Relaxed structures: RbMgScN2

In RbMgScN2, every Mg atom was replaced by Ca, Zn or Cd. Each began in the structure of RbMgScN2, and the atoms and the lattice relaxed within its symmetry.

RbMgScN2 (P-4m2), relaxed in LDA (Quantum ESPRESSO):
{"group": "P-4m2", "cell": {"a": 3.87, "c": 6.32}, "sites": [["Mg", "1a", 0, 0, 0], ["N", "2g", 0, 0.5, 0.1295], ["Rb", "1d", 0, 0, 0.5], ["Sc", "1b", 0.5, 0.5, 0]]}

RbMgScN2 (P-4m2), relaxed in r2SCAN (GPAW):
{"group": "P-4m2", "cell": {"a": 3.928, "c": 6.522}, "sites": [["Mg", "1a", 0, 0, 0], ["N", "2g", 0, 0.5, 0.1254], ["Rb", "1d", 0, 0, 0.5], ["Sc", "1b", 0.5, 0.5, 0]]}

RbCaScN2 (P-4m2), unstable to distortion according to a learned potential, relaxed in r2SCAN (GPAW):
{"group": "P-4m2", "cell": {"a": 4.25, "c": 6.562}, "sites": [["Ca", "1a", 0, 0, 0], ["N", "2g", 0, 0.5, 0.1203], ["Rb", "1d", 0, 0, 0.5], ["Sc", "1b", 0.5, 0.5, 0]]}

RbZnScN2 (P-4m2), relaxed in r2SCAN (GPAW):
{"group": "P-4m2", "cell": {"a": 3.81, "c": 6.525}, "sites": [["N", "2g", 0, 0.5, 0.1397], ["Rb", "1d", 0, 0, 0.5], ["Sc", "1b", 0.5, 0.5, 0], ["Zn", "1a", 0, 0, 0]]}

RbCdScN2 (P-4m2), relaxed in LDA (Quantum ESPRESSO):
{"group": "P-4m2", "cell": {"a": 3.925, "c": 6.452}, "sites": [["Cd", "1a", 0, 0, 0], ["N", "2g", 0, 0.5, 0.1504], ["Rb", "1d", 0, 0, 0.5], ["Sc", "1b", 0.5, 0.5, 0]]}

RbCdScN2 (P-4m2), relaxed in r2SCAN (GPAW):
{"group": "P-4m2", "cell": {"a": 4.0, "c": 6.633}, "sites": [["Cd", "1a", 0, 0, 0], ["N", "2g", 0, 0.5, 0.1455], ["Rb", "1d", 0, 0, 0.5], ["Sc", "1b", 0.5, 0.5, 0]]}

RbCdScN2 (P-4m2), held on the lattice of RbMgScN2, relaxed in PBE (VASP):
{"group": "P-4m2", "cell": {"a": 3.952, "c": 6.576}, "sites": [["Cd", "1a", 0, 0, 0], ["N", "2g", 0, 0.5, 0.154], ["Rb", "1d", 0, 0, 0.5], ["Sc", "1b", 0.5, 0.5, 0]]}

RbCdScN2 (P-4m2), held on the lattice of RbMgScN2, relaxed in r2SCAN (GPAW):
{"group": "P-4m2", "cell": {"a": 3.928, "c": 6.522}, "sites": [["Cd", "1a", 0, 0, 0], ["N", "2g", 0, 0.5, 0.1523], ["Rb", "1d", 0, 0, 0.5], ["Sc", "1b", 0.5, 0.5, 0]]}
